Relaxed surfaces of Sc3Sb2 (P4/nmm)

Miller indices refer to the conventional cell with roughly a = 4.2 Å, c = 13.6 Å. A slab's termination, or an adsorbate's site, needn't be the most stable one. Unless it was free, the lattice is the bulk crystal's, which may come from another functional.

A (001) slab (4 Sb and 6 Sc atoms, net moment 0.9 μB), relaxed in r2SCAN:
10
Lattice="4.1996 0 0 0 4.1996 0 0 0 25.8641" pbc="T T F"
Sb 1.05 1.05 7.335
Sc 3.15 3.15 7.735
Sc 1.05 1.05 10.219
Sb 3.15 3.15 10.713
Sc 3.15 1.05 12.932
Sc 1.05 3.15 12.932
Sb 1.05 1.05 15.151
Sc 3.15 3.15 15.645
Sc 1.05 1.05 18.129
Sb 3.15 3.15 18.529

A (001) slab with O added as an adsorbate (1 O, 8 Sb and 12 Sc atoms, net moment 2.1 μB), relaxed in r2SCAN with the first 12 atoms held:
21
Lattice="4.1996 4.1996 0 -4.1996 4.1996 0 0 0 25.8641" pbc="T T F"
Sb 1.05 1.05 6.085
Sb 1.05 5.25 6.085
Sc -1.05 3.15 6.485
Sc 3.15 3.15 6.485
Sc 1.05 1.05 8.969
Sc 1.05 5.25 8.969
Sb -1.05 3.15 9.463
Sb 3.15 3.15 9.463
Sc -1.05 1.05 11.682
Sc -3.15 3.15 11.682
Sc 1.05 3.15 11.682
Sc -1.05 5.25 11.682
Sb 1.017 1.051 13.889
Sb 1.083 5.25 13.889
Sc -1.05 3.167 14.398
Sc -1.05 7.327 14.387
Sc 0.575 1.054 16.943
Sc 1.525 5.254 16.943
Sb -1.05 6.913 17.221
Sb -1.05 3.821 17.349
O -1.05 1.601 17.891

A (001) slab with O added as an adsorbate (1 O, 8 Sb and 12 Sc atoms, net moment 1.9 μB), relaxed in r2SCAN with the first 12 atoms held:
21
Lattice="4.1996 4.1996 0 -4.1996 4.1996 0 0 0 25.8641" pbc="T T F"
Sb 1.05 1.05 6.085
Sb 1.05 5.25 6.085
Sc -1.05 3.15 6.485
Sc 3.15 3.15 6.485
Sc 1.05 1.05 8.969
Sc 1.05 5.25 8.969
Sb -1.05 3.15 9.463
Sb 3.15 3.15 9.463
Sc -1.05 1.05 11.682
Sc -3.15 3.15 11.682
Sc 1.05 3.15 11.682
Sc -1.05 5.25 11.682
Sb 1.022 1.05 13.881
Sb 1.078 5.25 13.881
Sc -1.05 3.159 14.413
Sc -1.05 7.34 14.413
Sc 0.559 1.05 16.961
Sc 1.541 5.25 16.961
Sb -1.05 3.758 17.269
Sb -1.05 6.741 17.269
O -1.05 1.05 17.989

A (001) slab (8 Sb and 12 Sc atoms, net moment 2.1 μB), relaxed in r2SCAN with the first 12 atoms held:
20
Lattice="4.1996 4.1996 0 -4.1996 4.1996 0 0 0 25.8641" pbc="T T F"
Sb 1.05 1.05 6.085
Sb 1.05 5.25 6.085
Sc -1.05 3.15 6.485
Sc 3.15 3.15 6.485
Sc 1.05 1.05 8.969
Sc 1.05 5.25 8.969
Sb -1.05 3.15 9.463
Sb 3.15 3.15 9.463
Sc -1.05 1.05 11.682
Sc -3.15 3.15 11.682
Sc 1.05 3.15 11.682
Sc -1.05 5.25 11.682
Sb -3.15 5.244 13.9
Sb 1.051 5.244 13.9
Sc -1.05 3.146 14.401
Sc -1.05 7.343 14.4
Sc -3.151 5.229 16.878
Sc 1.051 5.228 16.878
Sb -1.05 3.131 17.288
Sb -1.05 7.33 17.288
